Relaxed structures: P63/mmc VP(10-10) on P63/mmc LiO(10-12)

3 cells of VP(10-10) on 2 of LiO(10-12), with [0001] along [1-210]; the film is strained by +0.1% and −1.5% in the plane and +0.6% along its normal. The learned potential PET-MAD placed the film on the substrate, for up to three pairs of terminations. DFT then relaxed up to 6 Å on each side of the interface, with the rest of the substrate held and the rest of the film rigid, and the same atoms of each slab alone.

The interface (64 Li, 64 O, 30 P and 30 V atoms), relaxed in r2SCAN+rVV10:
188
Lattice="6.2009 0 0 0 9.2752 0 0 0 44.8" pbc="T T F"
O 0.003 1.157 6.835
O 3.103 1.157 6.835
Li 1.558 5.266 7.061
Li 4.659 5.266 7.061
O 0.01 6.235 7.323
O 3.11 6.235 7.323
Li 1.544 7.879 7.482
Li 4.644 7.879 7.482
O 3.098 9.116 7.596
O 6.198 9.116 7.596
Li 1.551 0.949 7.714
Li 4.652 0.949 7.714
Li 0.004 2.794 7.754
Li 3.105 2.794 7.754
O 0.006 4.901 8.093
O 3.107 4.901 8.093
O 1.555 2.675 8.919
O 4.655 2.675 8.919
Li 0.003 6.639 9.23
Li 3.103 6.639 9.23
O 1.553 7.758 9.57
O 4.653 7.758 9.57
Li 3.096 9.221 9.603
Li 6.196 9.221 9.603
O 1.55 1.393 9.737
O 4.651 1.393 9.737
Li 1.547 4.547 9.693
Li 4.647 4.547 9.693
Li 0 2.482 10.088
Li 3.101 2.482 10.088
O 1.552 6.489 10.416
O 4.653 6.489 10.416
O 0.002 4.193 11.034
O 3.102 4.193 11.034
Li 1.55 8.199 11.459
Li 4.651 8.199 11.459
O 0 0.07 11.743
O 3.1 0.07 11.743
Li 1.55 1.502 11.824
Li 4.651 1.502 11.824
Li 0 6.14 11.824
Li 3.1 6.14 11.824
O 0 2.934 11.905
O 3.1 2.934 11.905
Li 1.55 4.08 12.189
Li 4.651 4.08 12.189
O 0 8.09 12.635
O 3.1 8.09 12.635
O 1.55 5.744 13.203
O 4.651 5.744 13.203
Li 0 0.479 13.649
Li 3.1 0.479 13.649
O 1.55 1.625 13.933
O 4.651 1.625 13.933
Li 0 3.057 14.014
Li 3.1 3.057 14.014
Li 1.55 7.694 14.014
Li 4.651 7.694 14.014
O 1.55 4.489 14.094
O 4.651 4.489 14.094
Li 0 5.635 14.378
Li 3.1 5.635 14.378
O 1.55 0.369 14.824
O 4.651 0.369 14.824
O 0 7.299 15.392
O 3.1 7.299 15.392
Li 1.55 2.033 15.838
Li 4.651 2.033 15.838
O 0 3.179 16.122
O 3.1 3.179 16.122
Li 1.55 4.611 16.203
Li 4.651 4.611 16.203
Li 0 9.249 16.203
Li 3.1 9.249 16.203
O 0 6.043 16.284
O 3.1 6.043 16.284
Li 1.55 7.189 16.568
Li 4.651 7.189 16.568
O 0 1.924 17.013
O 3.1 1.924 17.013
O 1.55 8.853 17.581
O 4.651 8.853 17.581
Li 0 3.588 18.027
Li 3.1 3.588 18.027
O 1.55 4.734 18.311
O 4.651 4.734 18.311
Li 1.55 1.528 18.392
Li 4.651 1.528 18.392
Li 0 6.166 18.392
Li 3.1 6.166 18.392
O 1.55 7.598 18.473
O 4.651 7.598 18.473
Li 0 8.744 18.757
Li 3.1 8.744 18.757
O 1.553 3.486 19.201
O 4.653 3.501 19.209
O 0.038 1.067 19.763
O 3.114 1.072 19.771
Li 4.628 5.196 20.206
Li 1.533 5.133 20.282
Li 1.567 7.656 20.485
Li 4.62 7.71 20.539
Li 0.08 3.027 20.604
O 3.086 6.354 20.591
Li 3.09 3.022 20.663
O 6.183 6.405 20.709
O 0.009 9.087 20.654
O 3.123 9.089 20.656
Li 4.681 1.041 20.837
Li 1.573 0.932 20.926
O 3.013 5.101 21.446
O 6.199 5.072 21.438
O 4.74 2.728 21.739
O 1.614 2.525 21.941
Li 4.57 4.432 22.32
O 4.67 1.548 22.638
Li 3.309 0.238 22.721
Li 6.062 0.197 22.726
O 1.563 1.256 22.817
Li 1.475 4.858 22.921
Li 5.878 6.613 22.882
Li 0.158 2.523 23.286
O 4.704 8.227 23.385
Li 3.21 6.706 23.468
Li 2.7 2.487 23.673
O 4.619 5.412 23.745
O 1.248 6.67 24.093
O 1.339 3.697 24.417
P 4.89 8.371 25.051
P 4.929 2.119 25.345
P 4.906 5.3 25.306
V 0.536 6.844 25.706
V 0.455 3.652 25.933
V 0.251 0.575 26.291
V 3.52 0.555 26.35
V 3.545 3.685 26.384
V 3.579 6.881 26.411
P 1.883 2.099 27.072
P 1.907 5.288 27.061
P 1.862 8.347 27.07
P 5.065 3.713 28.05
P 5.091 6.805 28.041
P 5.041 0.606 28.071
V 3.465 2.185 28.91
V 3.472 5.267 28.914
V 3.46 8.316 28.91
V 0.386 2.147 28.978
V 0.393 5.251 28.985
V 0.389 8.362 28.994
P 1.935 0.617 29.872
P 1.921 3.706 29.867
P 1.918 6.801 29.876
P 5.021 2.162 30.758
P 5.021 5.254 30.758
P 5.021 8.346 30.758
V 0.371 0.617 31.678
V 3.472 0.617 31.679
V 0.371 3.709 31.678
V 3.472 3.709 31.679
V 0.371 6.801 31.678
V 3.472 6.8 31.679
P 1.92 2.163 32.599
P 1.92 5.254 32.599
P 1.92 8.346 32.599
P 5.022 0.616 33.476
P 5.022 3.708 33.476
P 5.022 6.799 33.476
V 0.347 2.161 34.392
V 3.495 2.161 34.393
V 0.347 5.253 34.392
V 3.495 5.253 34.393
V 0.347 8.344 34.392
V 3.495 8.345 34.393
P 1.921 0.615 35.237
P 1.921 3.707 35.237
P 1.921 6.799 35.237
P 5.022 2.161 36.305
P 5.022 5.253 36.305
P 5.022 8.344 36.305
V 0.477 0.613 37
V 3.366 0.614 37.002
V 0.477 3.705 37
V 3.366 3.706 37.002
V 0.477 6.796 37
V 3.366 6.798 37.002
P 1.921 2.163 38.086
P 1.921 5.254 38.086
P 1.921 8.346 38.086

The strained slab of P63/mmc VP(10-10) alone (30 P and 30 V atoms), relaxed in r2SCAN+rVV10:
60
Lattice="6.2009 0 0 0 9.2752 0 0 0 25.92" pbc="T T F"
P 5.015 2.171 6.566
P 5.015 5.262 6.566
P 5.015 8.354 6.566
V 0.296 0.625 7.597
V 3.534 0.625 7.597
V 0.296 3.716 7.597
V 3.534 3.716 7.597
V 0.296 6.808 7.597
V 3.534 6.808 7.597
P 1.915 2.171 8.359
P 1.915 5.262 8.359
P 1.915 8.354 8.359
P 5.015 0.625 9.34
P 5.015 3.717 9.34
P 5.015 6.808 9.34
V 0.382 2.171 10.233
V 3.447 2.171 10.233
V 0.382 5.263 10.233
V 3.447 5.263 10.233
V 0.382 8.354 10.233
V 3.447 8.354 10.233
P 1.915 0.625 11.15
P 1.915 3.717 11.15
P 1.915 6.809 11.15
P 5.015 2.171 12.039
P 5.015 5.262 12.039
P 5.015 8.354 12.039
V 0.365 0.626 12.96
V 3.466 0.625 12.96
V 0.365 3.717 12.96
V 3.466 3.717 12.96
V 0.365 6.809 12.96
V 3.466 6.809 12.96
P 1.914 2.171 13.88
P 1.914 5.263 13.88
P 1.914 8.354 13.88
P 5.016 0.624 14.757
P 5.016 3.716 14.757
P 5.016 6.808 14.757
V 0.341 2.169 15.673
V 3.489 2.17 15.675
V 0.341 5.261 15.673
V 3.489 5.262 15.675
V 0.341 8.353 15.673
V 3.489 8.353 15.675
P 1.915 0.624 16.519
P 1.915 3.715 16.519
P 1.915 6.807 16.519
P 5.017 2.169 17.587
P 5.017 5.261 17.587
P 5.017 8.353 17.587
V 0.471 0.621 18.282
V 3.36 0.623 18.283
V 0.471 3.713 18.282
V 3.36 3.715 18.283
V 0.471 6.805 18.282
V 3.36 6.806 18.283
P 1.915 2.171 19.367
P 1.915 5.263 19.367
P 1.915 8.355 19.367

The interface (64 Li, 64 O, 30 P and 30 V atoms), relaxed in r2SCAN+rVV10:
188
Lattice="6.2009 0 0 0 9.2752 0 0 0 46.08" pbc="T T F"
O 1.553 4.568 7.027
O 4.654 4.568 7.027
Li 3.04 2.397 7.237
Li 6.14 2.397 7.237
Li 0.001 5.441 7.242
Li 3.101 5.441 7.242
O 1.502 3.331 7.896
O 4.602 3.331 7.896
O 0.015 1.087 8.569
O 3.115 1.087 8.569
Li 1.549 4.983 8.948
Li 4.65 4.983 8.948
O 0.003 6.206 9.11
O 3.104 6.206 9.11
Li 1.539 7.777 9.315
Li 4.639 7.777 9.315
O 3.096 9.04 9.283
O 6.196 9.04 9.283
Li 0.006 2.962 9.436
Li 3.107 2.962 9.436
Li 1.559 0.962 9.538
Li 4.659 0.962 9.538
O 3.097 4.991 10.05
O 6.197 4.991 10.05
O 1.556 2.649 10.686
O 4.656 2.649 10.686
Li 3.1 6.637 11.06
Li 6.2 6.637 11.06
O 1.551 7.772 11.348
O 4.651 7.772 11.348
Li 3.097 9.22 11.387
Li 6.197 9.22 11.387
O 1.552 1.369 11.511
O 4.652 1.369 11.511
Li 1.546 4.575 11.488
Li 4.646 4.575 11.488
Li 0.002 2.489 11.839
Li 3.102 2.489 11.839
O 1.55 6.535 12.239
O 4.651 6.535 12.239
O 0 4.189 12.807
O 3.1 4.189 12.807
Li 1.55 8.199 13.253
Li 4.651 8.199 13.253
O 0 0.07 13.537
O 3.1 0.07 13.537
Li 1.55 1.502 13.618
Li 4.651 1.502 13.618
Li 0 6.14 13.618
Li 3.1 6.14 13.618
O 0 2.934 13.699
O 3.1 2.934 13.699
Li 1.55 4.08 13.983
Li 4.651 4.08 13.983
O 0 8.09 14.429
O 3.1 8.09 14.429
O 1.55 5.744 14.997
O 4.651 5.744 14.997
Li 0 0.479 15.442
Li 3.1 0.479 15.442
O 1.55 1.625 15.726
O 4.651 1.625 15.726
Li 0 3.057 15.807
Li 3.1 3.057 15.807
Li 1.55 7.694 15.807
Li 4.651 7.694 15.807
O 1.55 4.489 15.888
O 4.651 4.489 15.888
Li 0 5.635 16.172
Li 3.1 5.635 16.172
O 1.55 0.369 16.618
O 4.651 0.369 16.618
O 0 7.299 17.186
O 3.1 7.299 17.186
Li 1.55 2.033 17.632
Li 4.651 2.033 17.632
O 0 3.179 17.916
O 3.1 3.179 17.916
Li 1.55 4.611 17.996
Li 4.651 4.611 17.996
Li 0 9.249 17.996
Li 3.1 9.249 17.996
O 0 6.043 18.077
O 3.1 6.043 18.077
Li 1.55 7.189 18.361
Li 4.651 7.189 18.361
O 0 1.924 18.807
O 3.1 1.924 18.807
O 1.55 8.853 19.375
O 4.651 8.853 19.375
Li 0.02 3.608 19.79
Li 3.086 3.605 19.79
Li 4.646 1.524 20.082
O 1.556 4.729 20.11
O 4.651 4.789 20.058
Li 1.554 1.518 20.203
Li 0.018 6.215 20.181
Li 3.089 6.206 20.182
O 1.548 7.603 20.258
O 4.665 7.631 20.298
Li 0.046 8.744 20.637
Li 3.066 8.719 20.604
O 4.653 3.514 20.882
O 1.555 3.468 20.985
O 3.056 1.138 21.542
O 0.048 1.165 21.568
Li 1.557 5.203 21.938
Li 4.656 5.23 21.939
Li 5.987 3.105 22.242
Li 3.336 3.109 22.257
O 0.016 6.274 22.365
O 3.093 6.265 22.387
Li 4.644 7.677 22.439
Li 4.623 1.061 22.514
O 3.144 9.22 22.505
O 6.184 0.046 22.613
Li 1.616 0.897 22.842
Li 1.552 7.554 22.899
O 3.119 4.943 23.138
O 0.001 4.956 23.121
O 4.675 2.555 23.625
Li 1.554 4.333 24.083
Li 4.674 4.33 24.108
Li 5.928 1.372 24.32
Li 3.523 1.6 24.622
O 1.559 2.22 24.587
O 1.481 8.202 24.706
O 4.803 0.604 25.78
P 1.524 2.132 26.21
P 1.525 8.287 26.233
P 1.475 5.222 26.415
V 5.953 0.576 27.065
V 3.041 0.586 27.322
V 0 3.669 27.419
V 2.961 3.691 27.433
V 2.971 6.728 27.442
V 6.187 6.753 27.438
P 4.586 5.205 28.149
P 4.579 2.18 28.212
P 4.575 8.258 28.201
P 1.474 0.59 29.046
P 1.471 3.662 29.151
P 1.472 6.774 29.153
V 3.039 2.102 30.013
V 6.123 2.12 30.033
V 3.046 5.219 30.024
V 6.118 5.22 30.034
V 3.038 8.34 30.009
V 6.125 8.32 30.03
P 4.587 0.582 30.949
P 4.581 3.672 30.953
P 4.579 6.771 30.952
P 1.482 2.13 31.836
P 1.482 5.221 31.836
P 1.482 8.313 31.836
V 3.032 0.585 32.757
V 6.133 0.584 32.758
V 3.032 3.676 32.757
V 6.133 3.676 32.758
V 3.032 6.768 32.757
V 6.133 6.768 32.758
P 4.582 2.13 33.678
P 4.582 5.222 33.678
P 4.582 8.313 33.678
P 1.482 0.583 34.554
P 1.482 3.675 34.554
P 1.482 6.767 34.554
V 3.008 2.128 35.471
V 6.156 2.129 35.472
V 3.008 5.22 35.471
V 6.156 5.221 35.472
V 3.008 8.312 35.471
V 6.156 8.312 35.472
P 4.583 0.583 36.316
P 4.583 3.674 36.316
P 4.583 6.766 36.316
P 1.483 2.128 37.384
P 1.483 5.22 37.384
P 1.483 8.312 37.384
V 3.139 0.58 38.079
V 6.028 0.582 38.081
V 3.139 3.672 38.079
V 6.028 3.673 38.081
V 3.139 6.764 38.079
V 6.028 6.765 38.081
P 4.583 2.13 39.164
P 4.583 5.222 39.164
P 4.583 8.314 39.164
